Relaxed crystal structures

BaSrMo2O6 (P4/mmm), no spin, relaxed in r2SCAN:
{"group": "P4/mmm", "cell": {"a": 4.003, "c": 8.015}, "sites": [["Ba", "1a", 0, 0, 0], ["Sr", "1b", 0, 0, 0.5], ["Mo", "2h", 0.5, 0.5, 0.2539], ["O", "1c", 0.5, 0.5, 0], ["O", "1d", 0.5, 0.5, 0.5], ["O", "4i", 0, 0.5, 0.2573]]}

BaSrMo2O6 (P4/mmm), relaxed in PBEsol:
{"group": "P4/mmm", "cell": {"a": 3.978, "c": 7.966}, "sites": [["Ba", "1a", 0, 0, 0], ["Sr", "1b", 0, 0, 0.5], ["Mo", "2h", 0.5, 0.5, 0.2531], ["O", "1c", 0.5, 0.5, 0], ["O", "1d", 0.5, 0.5, 0.5], ["O", "4i", 0, 0.5, 0.2565]]}

KBaNb2O6 (P4/mmm), relaxed in r2SCAN:
{"group": "P4/mmm", "cell": {"a": 4.05, "c": 8.103}, "sites": [["Ba", "1a", 0, 0, 0], ["K", "1b", 0, 0, 0.5], ["Nb", "2h", 0.5, 0.5, 0.2561], ["O", "1c", 0.5, 0.5, 0], ["O", "1d", 0.5, 0.5, 0.5], ["O", "4i", 0, 0.5, 0.2477]]}

BaSrOs2O6 (P4/mmm), relaxed in r2SCAN:
{"group": "P4/mmm", "cell": {"a": 4.016, "c": 7.891}, "sites": [["Ba", "1a", 0, 0, 0], ["Sr", "1b", 0, 0, 0.5], ["Os", "2h", 0.5, 0.5, 0.2531], ["O", "1c", 0.5, 0.5, 0], ["O", "1d", 0.5, 0.5, 0.5], ["O", "4i", 0, 0.5, 0.2614]]}

KBaW2O6 (P4/mmm), relaxed in r2SCAN:
{"group": "P4/mmm", "cell": {"a": 3.984, "c": 7.989}, "sites": [["Ba", "1a", 0, 0, 0], ["K", "1b", 0, 0, 0.5], ["W", "2h", 0.5, 0.5, 0.2582], ["O", "1c", 0.5, 0.5, 0], ["O", "1d", 0.5, 0.5, 0.5], ["O", "4i", 0, 0.5, 0.2514]]}

KBaRe2O6 (P4/mmm), relaxed in r2SCAN:
{"group": "P4/mmm", "cell": {"a": 3.967, "c": 7.95}, "sites": [["Ba", "1a", 0, 0, 0], ["K", "1b", 0, 0, 0.5], ["Re", "2h", 0.5, 0.5, 0.2573], ["O", "1c", 0.5, 0.5, 0], ["O", "1d", 0.5, 0.5, 0.5], ["O", "4i", 0, 0.5, 0.2503]]}

KBaRe2O6 (P4/mmm), no spin, relaxed in r2SCAN:
{"group": "P4/mmm", "cell": {"a": 3.96, "c": 7.91}, "sites": [["Ba", "1a", 0, 0, 0], ["K", "1b", 0, 0, 0.5], ["Re", "2h", 0.5, 0.5, 0.2575], ["O", "1c", 0.5, 0.5, 0], ["O", "1d", 0.5, 0.5, 0.5], ["O", "4i", 0, 0.5, 0.2509]]}

KBaRe2O6 (Fm-3m), relaxed in r2SCAN:
{"group": "Fm-3m", "cell": {"a": 7.937}, "sites": [["Ba", "4a", 0, 0, 0], ["K", "4b", 0.5, 0.5, 0.5], ["Re", "8c", 0.25, 0.25, 0.25], ["O", "24d", 0, 0.25, 0.25]]}

KBaOs2O6 (Fm-3m), relaxed in r2SCAN:
{"group": "Fm-3m", "cell": {"a": 7.926}, "sites": [["Ba", "4a", 0, 0, 0], ["K", "4b", 0.5, 0.5, 0.5], ["Os", "8c", 0.25, 0.25, 0.25], ["O", "24d", 0, 0.25, 0.25]]}
